Relaxed crystal structures

Zr2P3NO13 (Cc), relaxed in r2SCAN:
{"group": "Cc", "cell": {"a": 15.232, "b": 8.845, "c": 9.373, "beta": 122.52}, "sites": [["Zr", "4a", 0.149, 0.2518, 0.447], ["Zr", "4a", 0.8524, 0.2539, 0.5595], ["P", "4a", 0.2529, 0.5359, 0.7574], ["P", "4a", 0.3939, 0.1074, 0.7529], ["P", "4a", 0.1083, 0.1079, 0.7597], ["O", "4a", 0.1847, 0.442, 0.5984], ["O", "4a", 0.3028, 0.1839, 0.5973], ["O", "4a", 0.1149, 0.1354, 0.6049], ["O", "4a", 0.8217, 0.0633, 0.4122], ["O", "4a", 0.6984, 0.3161, 0.4179], ["O", "4a", 0.8854, 0.3724, 0.4078], ["O", "4a", 0.1837, 0.3633, 0.2892], ["O", "4a", 0.1089, 0.0623, 0.2895], ["O", "4a", 0.9962, 0.3224, 0.2913], ["O", "4a", 0.8259, 0.1369, 0.7305], ["O", "4a", 0.8929, 0.4378, 0.7189], ["O", "4a", 0.006, 0.177, 0.7271], ["N", "4a", -0.0105, 0.1658, -0.0368], ["O", "4a", 0.9966, 0.282, 0.0047]]}

Zr2PNO5F6 (I41md), relaxed in r2SCAN:
{"group": "I4_1md", "cell": {"a": 7.759, "c": 22.61}, "sites": [["P", "4a", 0, 0, 0], ["Zr", "8b", 0, 0.2442, 0.1258], ["O", "8b", 0, 0.1602, 0.0395], ["O", "8b", 0, 0.341, 0.2098], ["F", "4a", 0, 0, 0.1621], ["F", "4a", 0, 0, 0.8471], ["F", "16c", 0.2536, 0.2076, 0.127], ["N", "4a", 0, 0, 0.3808], ["O", "4a", 0, 0, 0.4281]]}

Zr6NS8O33F9 (P1), relaxed in r2SCAN:
{"group": "P1", "cell": {"a": 10.796, "b": 10.813, "c": 10.776, "alpha": 91.8, "beta": 94.95, "gamma": 92.31}, "sites": [["Zr", "1a", 0.347, 0, 0], ["Zr", "1a", 0.6392, -0.0146, -0.0265], ["Zr", "1a", -0.0084, 0.3481, 0.01], ["Zr", "1a", -0.0203, 0.6396, -0.0273], ["Zr", "1a", 0.0081, -0.0176, 0.35], ["Zr", "1a", -0.0298, -0.0039, 0.6417], ["S", "1a", 0.2093, 0.197, 0.2141], ["S", "1a", 0.8062, 0.1848, 0.1985], ["S", "1a", 0.1931, 0.8002, 0.1829], ["S", "1a", 0.181, 0.2049, 0.8122], ["S", "1a", 0.7907, 0.7803, 0.1734], ["S", "1a", 0.7779, 0.1946, 0.7892], ["S", "1a", 0.1773, 0.7988, 0.7896], ["S", "1a", 0.7666, 0.7846, 0.7625], ["O", "1a", 0.2903, 0.2732, 0.307], ["O", "1a", 0.7089, 0.2201, 0.2719], ["O", "1a", 0.2675, 0.6987, 0.2125], ["O", "1a", 0.2506, 0.2846, 0.7403], ["O", "1a", 0.7059, 0.7323, 0.2546], ["O", "1a", 0.7351, 0.2936, 0.7167], ["O", "1a", 0.2422, 0.761, 0.6874], ["O", "1a", 0.6811, 0.6944, 0.7035], ["O", "1a", 0.2841, 0.152, 0.1151], ["O", "1a", 0.266, 0.9108, 0.142], ["O", "1a", 0.2611, 0.8491, 0.8995], ["O", "1a", 0.2565, 0.1015, 0.8647], ["O", "1a", 0.7305, 0.8427, 0.0636], ["O", "1a", 0.6802, 0.136, 0.8601], ["O", "1a", 0.7632, 0.0868, 0.1008], ["O", "1a", 0.7053, 0.8882, 0.8258], ["O", "1a", 0.1081, 0.2722, 0.1617], ["O", "1a", 0.1356, 0.2686, 0.9242], ["O", "1a", 0.8835, 0.2342, 0.8853], ["O", "1a", 0.8582, 0.2916, 0.1328], ["O", "1a", 0.0996, 0.6973, 0.8376], ["O", "1a", 0.8685, 0.6848, 0.1212], ["O", "1a", 0.0944, 0.7716, 0.0773], ["O", "1a", 0.8521, 0.7305, 0.8638], ["O", "1a", 0.1548, 0.0906, 0.2758], ["O", "1a", 0.9135, 0.1326, 0.2725], ["O", "1a", 0.8797, 0.8785, 0.2381], ["O", "1a", 0.1278, 0.8469, 0.2905], ["O", "1a", 0.8273, 0.0923, 0.7129], ["O", "1a", 0.091, 0.9024, 0.759], ["O", "1a", 0.0683, 0.1449, 0.7425], ["O", "1a", 0.8492, 0.8441, 0.676], ["F", "1a", 0.5094, 0.1137, 0.0424], ["F", "1a", 0.4972, 0.893, 0.0645], ["F", "1a", 0.4729, -0.0241, 0.859], ["F", "1a", 0.0634, 0.5131, 0.1005], ["F", "1a", 0.0317, 0.4785, 0.8752], ["F", "1a", 0.8551, 0.4825, -0.0152], ["F", "1a", 0.0791, 0.0854, 0.5097], ["F", "1a", 0.8626, 0.0104, 0.4725], ["F", "1a", 0.0249, 0.8669, 0.5026], ["N", "1a", 0.472, 0.3006, 0.2847], ["O", "1a", 0.5102, 0.3573, 0.3649]]}

Zr3NS4O17F5 (P1), relaxed in r2SCAN:
{"group": "P1", "cell": {"a": 8.343, "b": 8.073, "c": 6.896, "alpha": 72.68, "beta": 81.62, "gamma": 90.15}, "sites": [["Zr", "1a", 0, 0, 0.295], ["Zr", "1a", -0.0462, 0.0646, 0.7387], ["Zr", "1a", 0.4735, 0.5208, 0.0371], ["S", "1a", 0.2836, 0.2154, 0.887], ["S", "1a", 0.678, 0.8407, 0.1488], ["S", "1a", 0.8119, 0.3318, 0.9165], ["S", "1a", 0.1324, 0.7286, 0.1086], ["O", "1a", 0.2106, 0.1359, 0.1081], ["O", "1a", 0.1531, 0.2288, 0.756], ["O", "1a", 0.7519, 0.9102, 0.9283], ["O", "1a", 0.8089, 0.8274, 0.2784], ["O", "1a", 0.8889, 0.1744, 0.0498], ["O", "1a", 0.8013, 0.2757, 0.7297], ["O", "1a", 0.0658, 0.8959, 0.9818], ["O", "1a", 0.138, 0.7752, 0.3037], ["O", "1a", 0.3299, 0.4011, 0.8763], ["O", "1a", 0.6195, 0.6563, 0.1785], ["O", "1a", 0.645, 0.3325, 0.0293], ["O", "1a", 0.3014, 0.7219, 1.0075], ["O", "1a", 0.4193, 0.1289, 0.8226], ["O", "1a", 0.5469, 0.9379, 0.2069], ["O", "1a", 0.901, 0.4915, 0.869], ["O", "1a", 0.0358, 0.5762, 0.1408], ["F", "1a", 0.3606, 0.4237, 0.3182], ["F", "1a", 0.5756, 0.6643, 0.7647], ["F", "1a", 1.0374, 0.2026, 0.4226], ["F", "1a", 0.8116, 1.0078, 0.532], ["F", "1a", 0.0793, 0.9016, 0.5892], ["N", "1a", 0.4376, 0.588, 0.5311], ["O", "1a", 0.3669, 0.7018, 0.5082]]}

Zr2Nb(SO4)4F5 (P1), no spin, relaxed in r2SCAN:
{"group": "P1", "cell": {"a": 8.254, "b": 7.835, "c": 6.764, "alpha": 69.13, "beta": 85.15, "gamma": 89.94}, "sites": [["Zr", "1a", 0, 0, 0.295], ["Zr", "1a", -0.0583, 0.0816, 0.7259], ["Nb", "1a", 0.4686, 0.5425, 0.0094], ["S", "1a", 0.2758, 0.2345, 0.8818], ["S", "1a", 0.6713, 0.8416, 0.1432], ["S", "1a", 0.8064, 0.3643, 0.8821], ["S", "1a", 0.1311, 0.7236, 0.1295], ["O", "1a", 0.2094, 0.1435, 0.1082], ["O", "1a", 0.1404, 0.256, 0.7432], ["O", "1a", 0.7409, 0.9284, 0.9169], ["O", "1a", 0.8073, 0.816, 0.2818], ["O", "1a", 0.8828, 0.1951, 0.0317], ["O", "1a", 0.7943, 0.3135, 0.6907], ["O", "1a", 0.0583, 0.903, 0.9938], ["O", "1a", 0.1432, 0.7608, 0.3289], ["O", "1a", 0.3229, 0.4286, 0.8671], ["O", "1a", 0.6169, 0.6504, 0.1588], ["O", "1a", 0.6373, 0.3631, -0.0131], ["O", "1a", 0.2999, 0.7258, 1.0244], ["O", "1a", 0.412, 0.1499, 0.8189], ["O", "1a", 0.5392, 0.9347, 0.2013], ["O", "1a", 0.8914, 0.5318, 0.8384], ["O", "1a", 0.0402, 0.5645, 0.1522], ["F", "1a", 0.3865, 0.3809, 0.2745], ["F", "1a", 0.5496, 0.7114, 0.7486], ["F", "1a", 1.0415, 0.2126, 0.4085], ["F", "1a", 0.8029, 1.0317, 0.5033], ["F", "1a", 0.0611, 0.8924, 0.6102]]}

Zr6NS5O21F15 (P1), relaxed in r2SCAN:
{"group": "P1", "cell": {"a": 8.038, "b": 10.271, "c": 10.356, "alpha": 74.15, "beta": 90.08, "gamma": 91.02}, "sites": [["Zr", "1a", 0.3568, 0.0616, 0.0616], ["Zr", "1a", 0.022, 0.2763, 0.146], ["Zr", "1a", 0.0114, -0.0873, 0.3817], ["Zr", "1a", 0.5421, 0.8996, 0.8986], ["Zr", "1a", 0.8812, 0.5772, 1.0443], ["Zr", "1a", 0.8722, 0.8154, 0.6826], ["S", "1a", 0.331, 0.128, 0.3595], ["S", "1a", 0.562, 0.5972, 0.8345], ["S", "1a", 0.1535, 0.0178, 0.7863], ["S", "1a", 0.7465, 0.1788, -0.0602], ["S", "1a", -0.0561, 0.7371, 0.2208], ["O", "1a", 0.4365, 0.168, 0.4515], ["O", "1a", 0.4536, 0.5033, 0.7981], ["O", "1a", 0.4253, 0.0979, 0.2464], ["O", "1a", 0.2059, 0.2342, 0.296], ["O", "1a", 0.2302, 0.0016, 0.4259], ["O", "1a", 0.4704, 0.7105, 0.8662], ["O", "1a", 0.6636, 0.531, 0.9575], ["O", "1a", 0.6867, 0.6612, 0.7261], ["O", "1a", 0.1495, 0.0505, 0.9172], ["O", "1a", 0.8904, 0.1713, 0.0356], ["O", "1a", -0.1379, 0.8654, 0.2194], ["O", "1a", 0.0054, 0.9256, 0.787], ["O", "1a", 0.7465, 0.0483, 0.9036], ["O", "1a", 1.0294, 0.7409, 0.0931], ["O", "1a", 0.1349, 0.1428, 0.6777], ["O", "1a", 0.5956, 0.1988, 0.0135], ["O", "1a", 0.0615, 0.7185, 0.3358], ["O", "1a", 0.3011, 0.9421, 0.7655], ["O", "1a", 0.7756, 0.2908, 0.8203], ["O", "1a", 0.8231, 0.622, 0.2365], ["F", "1a", -0.0752, 0.1053, 0.2896], ["F", "1a", 0.1576, -0.0177, 0.1902], ["F", "1a", 0.2292, 0.2433, 0.0384], ["F", "1a", 0.9674, 0.6701, 0.8507], ["F", "1a", 0.6662, 0.9214, 0.7161], ["F", "1a", 0.7389, 0.771, 0.9743], ["F", "1a", 0.4481, 0.0936, 0.8672], ["F", "1a", 0.8099, 0.378, 0.1716], ["F", "1a", 0.0792, 0.781, 0.5788], ["F", "1a", 0.563, -0.0596, 0.0966], ["F", "1a", 0.086, 0.4724, 0.1607], ["F", "1a", -0.0794, -0.0045, 0.5333], ["F", "1a", 0.3352, 0.8616, 1.0218], ["F", "1a", 0.9851, 0.4275, 0.9639], ["F", "1a", 0.8025, 0.8017, 0.4881], ["N", "1a", 0.0377, 0.3074, 0.7423], ["O", "1a", 0.0318, 0.3909, 0.6509]]}

(NO2)Zr6(SO4)5F15 (P1), relaxed in r2SCAN:
{"group": "P1", "cell": {"a": 8.116, "b": 10.258, "c": 10.422, "alpha": 73.88, "beta": 88.89, "gamma": 92.16}, "sites": [["Zr", "1a", 0.3568, 0.0616, 0.0616], ["Zr", "1a", 0.0182, 0.2705, 0.1473], ["Zr", "1a", 0.0085, 0.9076, 0.3868], ["Zr", "1a", 0.5478, 0.8842, 0.9204], ["Zr", "1a", 0.8805, 0.5689, 0.0559], ["Zr", "1a", 0.8682, 0.8054, 0.6892], ["S", "1a", 0.3242, 0.1304, 0.3563], ["S", "1a", 0.5621, 0.5829, 0.8543], ["S", "1a", 0.1599, 0.003, 0.7899], ["S", "1a", 0.7446, 0.1718, 0.9442], ["S", "1a", 0.9434, 0.729, 0.2305], ["O", "1a", 0.4278, 0.1741, 0.4451], ["O", "1a", 0.4519, 0.4874, 0.8224], ["O", "1a", 0.419, 0.1005, 0.244], ["O", "1a", 0.2004, 0.2334, 0.2943], ["O", "1a", 0.2241, 0.0014, 0.426], ["O", "1a", 0.4739, 0.6953, 0.8888], ["O", "1a", 0.6649, 0.5188, 0.9727], ["O", "1a", 0.6832, 0.6495, 0.7413], ["O", "1a", 0.1523, 0.0516, 0.9102], ["O", "1a", 0.8801, 0.1666, 0.0441], ["O", "1a", 0.8595, 0.8547, 0.2308], ["O", "1a", 0, 0.9276, 0.7862], ["O", "1a", 0.7465, 0.0357, 0.9179], ["O", "1a", 0.0269, 0.736, 0.1008], ["O", "1a", 0.1732, 0.1245, 0.668], ["O", "1a", 0.5893, 0.1892, 0.0163], ["O", "1a", 0.0616, 0.7152, 0.341], ["O", "1a", 0.295, 0.9169, 0.7784], ["O", "1a", 0.7787, 0.2794, 0.825], ["O", "1a", 0.8265, 0.6091, 0.2507], ["F", "1a", 0.9225, 0.0976, 0.2953], ["F", "1a", 0.1532, 0.9815, 0.1914], ["F", "1a", 0.2246, 0.2383, 0.0385], ["F", "1a", 0.9605, 0.67, 0.86], ["F", "1a", 0.6693, 0.9073, 0.7352], ["F", "1a", 0.7357, 0.7578, 0.9984], ["F", "1a", 0.4548, 0.0769, 0.8696], ["F", "1a", 0.8099, 0.3683, 0.1827], ["F", "1a", 0.0766, 0.7797, 0.5838], ["F", "1a", 0.5532, 0.9312, 0.1102], ["F", "1a", 0.0845, 0.4681, 0.1632], ["F", "1a", 0.9117, 0.9878, 0.5381], ["F", "1a", 0.3272, 0.8598, 0.0299], ["F", "1a", 0.9811, 0.4244, 0.9703], ["F", "1a", 0.8028, 0.7866, 0.4998], ["N", "1a", 1.071, 0.2835, 0.6693], ["O", "1a", 0.1287, 0.326, 0.7502], ["O", "1a", 0.983, 0.3027, 0.5813]]}

(NO2)Zr6(SO4)5F15 (P1), no spin, relaxed in r2SCAN:
{"group": "P1", "cell": {"a": 8.123, "b": 10.079, "c": 10.489, "alpha": 75.92, "beta": 89.17, "gamma": 92.74}, "sites": [["Zr", "1a", 0.3568, 0.0616, 0.0616], ["Zr", "1a", 0.0207, 0.283, 0.1362], ["Zr", "1a", 0.0049, 0.9229, 0.3778], ["Zr", "1a", 0.5352, 0.8823, 0.9079], ["Zr", "1a", 0.8725, 0.5776, 0.0402], ["Zr", "1a", 0.8783, 0.8188, 0.6778], ["S", "1a", 0.3205, 0.1519, 0.348], ["S", "1a", 0.5735, 0.5829, 0.8235], ["S", "1a", 0.1778, 0.0157, 0.785], ["S", "1a", 0.7433, 0.169, 0.9442], ["S", "1a", 0.9334, 0.7411, 0.2189], ["O", "1a", 0.4247, 0.2038, 0.4349], ["O", "1a", 0.4704, 0.4844, 0.7811], ["O", "1a", 0.418, 0.1147, 0.2421], ["O", "1a", 0.2009, 0.2553, 0.2852], ["O", "1a", 0.2204, 0.0254, 0.4196], ["O", "1a", 0.4754, 0.6915, 0.8582], ["O", "1a", 0.668, 0.5181, 0.9428], ["O", "1a", 0.6976, 0.6528, 0.7181], ["O", "1a", 0.1622, 0.046, 0.917], ["O", "1a", 0.8882, 0.1708, 0.0344], ["O", "1a", 0.8518, 0.8681, 0.2247], ["O", "1a", 0.0178, 0.9391, 0.7702], ["O", "1a", 0.7422, 0.0287, 0.9198], ["O", "1a", 0.0134, 0.7497, 0.089], ["O", "1a", 0.1967, 0.1404, 0.6823], ["O", "1a", 0.5955, 0.1882, 0.0238], ["O", "1a", 0.0542, 0.7274, 0.3267], ["O", "1a", 0.3101, 0.9197, 0.7774], ["O", "1a", 0.7665, 0.274, 0.8253], ["O", "1a", 0.8162, 0.6198, 0.236], ["F", "1a", 0.9245, 0.1148, 0.2865], ["F", "1a", 0.154, 0.9871, 0.1899], ["F", "1a", 0.2308, 0.2457, 0.0373], ["F", "1a", 0.9557, 0.6821, 0.8511], ["F", "1a", 0.6735, 0.9102, 0.7286], ["F", "1a", 0.716, 0.753, 0.9941], ["F", "1a", 0.4576, 0.0831, 0.8718], ["F", "1a", 0.8026, 0.3785, 0.1604], ["F", "1a", 0.0823, 0.796, 0.5668], ["F", "1a", 0.5456, 0.9321, 0.1062], ["F", "1a", 0.0755, 0.4827, 0.1564], ["F", "1a", 0.9101, 1.0032, 0.5297], ["F", "1a", 0.3265, 0.8495, 0.024], ["F", "1a", 0.9897, 0.4336, 0.96], ["F", "1a", 0.8059, 0.7976, 0.4887], ["N", "1a", 0.4063, 0.3269, 0.6153], ["O", "1a", 0.5185, 0.2717, 0.6523], ["O", "1a", 0.3035, 0.3945, 0.5771]]}

(NO2)Zr6(SO4)5F15 (P1), relaxed in r2SCAN:
{"group": "P1", "cell": {"a": 8.123, "b": 10.078, "c": 10.488, "alpha": 75.92, "beta": 89.18, "gamma": 92.74}, "sites": [["Zr", "1a", 0.3568, 0.0616, 0.0616], ["Zr", "1a", 0.0207, 0.283, 0.1362], ["Zr", "1a", 0.0049, 0.9229, 0.3779], ["Zr", "1a", 0.5352, 0.8825, 0.9079], ["Zr", "1a", 0.8726, 0.5777, 0.0401], ["Zr", "1a", 0.8782, 0.8189, 0.6778], ["S", "1a", 0.3206, 0.1518, 0.3481], ["S", "1a", 0.5734, 0.583, 0.8236], ["S", "1a", 0.1777, 0.0157, 0.785], ["S", "1a", 0.7433, 0.1692, 0.9442], ["S", "1a", 0.9334, 0.7411, 0.2189], ["O", "1a", 0.4247, 0.2037, 0.435], ["O", "1a", 0.4704, 0.4845, 0.7812], ["O", "1a", 0.418, 0.1145, 0.2421], ["O", "1a", 0.2009, 0.2552, 0.2852], ["O", "1a", 0.2204, 0.0254, 0.4197], ["O", "1a", 0.4754, 0.6915, 0.8583], ["O", "1a", 0.668, 0.5181, 0.9428], ["O", "1a", 0.6975, 0.6529, 0.7182], ["O", "1a", 0.1622, 0.0461, 0.917], ["O", "1a", 0.8882, 0.1708, 0.0343], ["O", "1a", 0.8518, 0.8681, 0.2246], ["O", "1a", 0.0178, 0.9391, 0.7702], ["O", "1a", 0.7422, 0.0289, 0.9196], ["O", "1a", 0.0135, 0.7497, 0.089], ["O", "1a", 0.1966, 0.1404, 0.6823], ["O", "1a", 0.5955, 0.1882, 0.0238], ["O", "1a", 0.0542, 0.7274, 0.3267], ["O", "1a", 0.31, 0.9198, 0.7774], ["O", "1a", 0.7665, 0.2742, 0.8253], ["O", "1a", 0.8162, 0.6199, 0.236], ["F", "1a", 0.9245, 0.1148, 0.2866], ["F", "1a", 0.154, 0.9872, 0.1899], ["F", "1a", 0.2308, 0.2457, 0.0373], ["F", "1a", 0.9558, 0.6821, 0.851], ["F", "1a", 0.6735, 0.9103, 0.7286], ["F", "1a", 0.7162, 0.7532, 0.9939], ["F", "1a", 0.4575, 0.0832, 0.8718], ["F", "1a", 0.8027, 0.3786, 0.1604], ["F", "1a", 0.0823, 0.796, 0.5668], ["F", "1a", 0.5457, 0.9321, 0.1061], ["F", "1a", 0.0755, 0.4827, 0.1564], ["F", "1a", 0.9101, 0.0032, 0.5297], ["F", "1a", 0.3266, 0.8496, 0.0241], ["F", "1a", 0.9898, 0.4336, 0.96], ["F", "1a", 0.8059, 0.7976, 0.4886], ["N", "1a", 0.4062, 0.327, 0.6153], ["O", "1a", 0.5184, 0.2717, 0.6524], ["O", "1a", 0.3034, 0.3946, 0.577]]}

(NO2)Zr2(PO4)F6 (I41md), relaxed in r2SCAN:
{"group": "I4_1md", "cell": {"a": 7.827, "c": 22.574}, "sites": [["P", "4a", 0, 0, 0], ["Zr", "8b", 0, 0.2455, 0.1257], ["O", "8b", 0, 0.1589, 0.0395], ["O", "8b", 0, 0.3417, 0.21], ["F", "4a", 0, 0, 0.1606], ["F", "4a", 0, 0, 0.8473], ["F", "16c", 0.2508, 0.2115, 0.1261], ["N", "4a", 0, 0, 0.3748], ["O", "4a", 0, 0, 0.4241], ["O", "4a", 0, 0, 0.3254]]}

(NO2)Zr2(AsO4)F6 (I41md), relaxed in r2SCAN:
{"group": "I4_1md", "cell": {"a": 7.884, "c": 23.568}, "sites": [["As", "4a", 0, 0, 0], ["Zr", "8b", 0, 0.2453, 0.1255], ["O", "8b", 0, 0.1721, 0.0416], ["O", "8b", 0, 0.3289, 0.2078], ["F", "4a", 0, 0, 0.1568], ["F", "4a", 0, 0, 0.8509], ["F", "16c", 0.2492, 0.2101, 0.1256], ["N", "4a", 0, 0, 0.3749], ["O", "4a", 0, 0, 0.4221], ["O", "4a", 0, 0, 0.3276]]}

(NO2)2Zr4(NO3)(PO4)2F11 (P1), relaxed in r2SCAN:
{"group": "P1", "cell": {"a": 7.863, "b": 7.811, "c": 12.12, "alpha": 73.75, "beta": 76.11, "gamma": 96.06}, "sites": [["P", "1a", 0.0245, 0.0038, 0.0024], ["P", "1a", 0.7387, 0.2507, 0.4994], ["Zr", "1a", 0.8824, 0.1233, 0.2514], ["Zr", "1a", 0.8515, 0.625, 0.246], ["Zr", "1a", 0.8824, 0.1523, 0.7511], ["Zr", "1a", 0.3847, 0.1106, 0.7542], ["O", "1a", 1.0312, 0.1122, 0.09], ["O", "1a", 0.9404, 0.806, 0.0741], ["O", "1a", 0.7677, 0.126, 0.4209], ["O", "1a", 0.7726, 0.4468, 0.4172], ["O", "1a", 0.8682, 0.2289, 0.5766], ["O", "1a", 0.5474, 0.1987, 0.5812], ["O", "1a", 0.9133, 0.0842, 0.9197], ["O", "1a", 0.2138, 0.017, 0.9248], ["F", "1a", 0.82, 0.8394, 0.3167], ["F", "1a", 0.8549, 0.3996, 0.1879], ["F", "1a", 0.6597, 0.0798, 0.2095], ["F", "1a", 0.0982, 0.6774, 0.2553], ["F", "1a", 0.6045, 0.6402, 0.2383], ["F", "1a", 0.6056, 0.0995, 0.8209], ["F", "1a", 0.1584, 0.1577, 0.695], ["F", "1a", 0.8565, 0.4011, 0.751], ["F", "1a", 0.8344, 0.8954, 0.7561], ["F", "1a", 0.4261, 0.3631, 0.759], ["F", "1a", 0.4088, 0.8607, 0.7561], ["N", "1a", 0.2008, 0.1823, 0.3014], ["O", "1a", 0.1156, 0.0224, 0.3186], ["O", "1a", 0.1246, 0.3093, 0.2549], ["O", "1a", 0.338, 0.2078, 0.3259], ["N", "1a", 0.3911, 0.8339, 0.2487], ["O", "1a", 0.3632, 0.7874, 0.348], ["O", "1a", 0.415, 0.8866, 0.1498], ["N", "1a", 0.634, 0.6303, 0.7538], ["O", "1a", 0.5938, 0.5823, 0.8535], ["O", "1a", 0.674, 0.6784, 0.654]]}

(NO2)Zr4(NO3)(PO4)(SO4)F11 (P1), relaxed in HSEsol:
{"group": "P1", "cell": {"a": 7.865, "b": 7.843, "c": 11.239, "alpha": 70.68, "beta": 81.6, "gamma": 91.11}, "sites": [["P", "1a", 0.0716, -0.0232, 0.0158], ["S", "1a", 0.6881, 0.2586, 0.4853], ["Zr", "1a", 0.8725, 0.0582, 0.2719], ["Zr", "1a", 0.8804, 0.5865, 0.215], ["Zr", "1a", 0.8817, 0.1553, 0.753], ["Zr", "1a", 0.3853, 0.1326, 0.7575], ["O", "1a", 0.0499, 0.0565, 0.123], ["O", "1a", 1.0452, 0.7721, 0.0714], ["O", "1a", 0.7228, 0.111, 0.435], ["O", "1a", 0.6949, 0.4305, 0.3813], ["O", "1a", 0.8165, 0.2688, 0.566], ["O", "1a", 0.5166, 0.224, 0.5632], ["O", "1a", 0.9384, 0.051, 0.9282], ["O", "1a", 0.2493, 0.0359, 0.9339], ["F", "1a", 0.7946, 0.8013, 0.2676], ["F", "1a", 0.9304, 0.3364, 0.1998], ["F", "1a", 0.6705, 0.1158, 0.1991], ["F", "1a", 0.0519, 0.5364, 0.3241], ["F", "1a", 0.7157, 0.5938, 0.1022], ["F", "1a", 0.6208, 0.112, 0.8197], ["F", "1a", 0.1482, 0.1771, 0.6947], ["F", "1a", 0.8521, 0.398, 0.7589], ["F", "1a", 0.8467, 0.9239, 0.7273], ["F", "1a", 0.4267, 0.3803, 0.7526], ["F", "1a", 0.4287, 0.8929, 0.7501], ["N", "1a", 0.0744, -0.0507, 0.4506], ["O", "1a", -0.0439, -0.1512, 0.4344], ["O", "1a", 0.0879, 0.1087, 0.3721], ["O", "1a", 0.1609, -0.1036, 0.531], ["N", "1a", 0.6407, 0.6445, 0.7559], ["O", "1a", 0.6231, 0.6013, 0.861], ["O", "1a", 0.6583, 0.6874, 0.6508]]}

(NO2)2Zr4(NO3)(PO4)2(OH)F10 (P1), relaxed in HSEsol:
{"group": "P1", "cell": {"a": 7.809, "b": 7.754, "c": 11.857, "alpha": 74.23, "beta": 77.11, "gamma": 96.54}, "sites": [["P", "1a", 0.0289, 0.0054, 0.0058], ["P", "1a", 0.7296, 0.2553, 0.5001], ["Zr", "1a", 0.8728, 0.1161, 0.2578], ["Zr", "1a", 0.8516, 0.6221, 0.2417], ["Zr", "1a", 0.8849, 0.1577, 0.7511], ["Zr", "1a", 0.3812, 0.118, 0.7585], ["O", "1a", 0.0352, 0.1039, 0.1014], ["O", "1a", 0.9337, 0.8088, 0.0714], ["O", "1a", 0.7394, 0.126, 0.4223], ["O", "1a", 0.7738, 0.4505, 0.4144], ["O", "1a", 0.8657, 0.2249, 0.5742], ["O", "1a", 0.5428, 0.2186, 0.5841], ["O", "1a", 0.9272, 0.1003, 0.9188], ["O", "1a", 0.2177, 0.0131, 0.9322], ["F", "1a", 0.8094, 0.8337, 0.3145], ["F", "1a", 0.8637, 0.3948, 0.1848], ["F", "1a", 0.6551, 0.0798, 0.2061], ["F", "1a", 0.0998, 0.683, 0.2478], ["F", "1a", 0.6045, 0.6248, 0.2298], ["F", "1a", 0.6087, 0.1115, 0.8221], ["F", "1a", 0.8596, 0.4075, 0.7477], ["F", "1a", 0.8246, 0.8986, 0.763], ["F", "1a", 0.4151, 0.3656, 0.7736], ["F", "1a", 0.413, 0.8722, 0.755], ["N", "1a", 0.1493, 0.1602, 0.357], ["O", "1a", 0.077, 0.0058, 0.3576], ["O", "1a", 0.1003, 0.2913, 0.2909], ["O", "1a", 0.2538, 0.1798, 0.4141], ["N", "1a", 0.4003, 0.8261, 0.2312], ["O", "1a", 0.3694, 0.7904, 0.331], ["O", "1a", 0.4278, 0.8682, 0.1313], ["N", "1a", 0.6302, 0.6321, 0.761], ["O", "1a", 0.5955, 0.5864, 0.861], ["O", "1a", 0.6647, 0.677, 0.6609], ["O", "1a", 0.1618, 0.1593, 0.6825], ["H", "1a", 0.1946, 0.1757, 0.5957]]}

(NO2)Zr2(PO4)F6 (I41md), relaxed in HSEsol:
{"group": "I4_1md", "cell": {"a": 7.781, "c": 22.43}, "sites": [["P", "4a", 0, 0, 0], ["Zr", "8b", 0, 0.2458, 0.1256], ["O", "8b", 0, 0.159, 0.0396], ["O", "8b", 0, 0.3416, 0.2099], ["F", "4a", 0, 0, 0.1597], ["F", "4a", 0, 0, 0.8476], ["F", "16c", 0.2501, 0.2121, 0.1263], ["N", "4a", 0, 0, 0.3757], ["O", "4a", 0, 0, 0.4248], ["O", "4a", 0, 0, 0.3266]]}

(NO2)2Zr4(NO3)(PO4)2(OH)F10 (P1), relaxed in r2SCAN:
{"group": "P1", "cell": {"a": 7.828, "b": 7.783, "c": 11.867, "alpha": 74.27, "beta": 77.21, "gamma": 96.42}, "sites": [["P", "1a", 0.0286, 0.0055, 0.0067], ["P", "1a", 0.7293, 0.2565, 0.5003], ["Zr", "1a", 0.8713, 0.1171, 0.2576], ["Zr", "1a", 0.8472, 0.6238, 0.2417], ["Zr", "1a", 0.885, 0.1585, 0.7514], ["Zr", "1a", 0.3809, 0.1161, 0.7608], ["O", "1a", 0.0412, 0.101, 0.1036], ["O", "1a", 0.9221, 0.8127, 0.0705], ["O", "1a", 0.7315, 0.1286, 0.4211], ["O", "1a", 0.7762, 0.4525, 0.4155], ["O", "1a", 0.8679, 0.2195, 0.5725], ["O", "1a", 0.5444, 0.2241, 0.5863], ["O", "1a", 0.9338, 0.1112, 0.918], ["O", "1a", 0.2157, 0.0021, 0.9348], ["F", "1a", 0.8015, 0.8337, 0.3173], ["F", "1a", 0.8637, 0.3974, 0.1828], ["F", "1a", 0.659, 0.0837, 0.1976], ["F", "1a", 0.0983, 0.6893, 0.2431], ["F", "1a", 0.5971, 0.6209, 0.2314], ["F", "1a", 0.6078, 0.1095, 0.8272], ["F", "1a", 0.8545, 0.4099, 0.7438], ["F", "1a", 0.8253, 0.8971, 0.7669], ["F", "1a", 0.4081, 0.3621, 0.7805], ["F", "1a", 0.4188, 0.8719, 0.753], ["N", "1a", 0.1494, 0.1586, 0.3589], ["O", "1a", 0.072, 0.003, 0.362], ["O", "1a", 0.1001, 0.2917, 0.2922], ["O", "1a", 0.2588, 0.1775, 0.414], ["N", "1a", 0.4027, 0.8337, 0.2236], ["O", "1a", 0.3696, 0.8046, 0.3241], ["O", "1a", 0.4305, 0.871, 0.1228], ["N", "1a", 0.6293, 0.6315, 0.761], ["O", "1a", 0.596, 0.5858, 0.8619], ["O", "1a", 0.6624, 0.6763, 0.66], ["O", "1a", 0.1625, 0.1587, 0.6823], ["H", "1a", 0.1954, 0.1749, 0.5957]]}
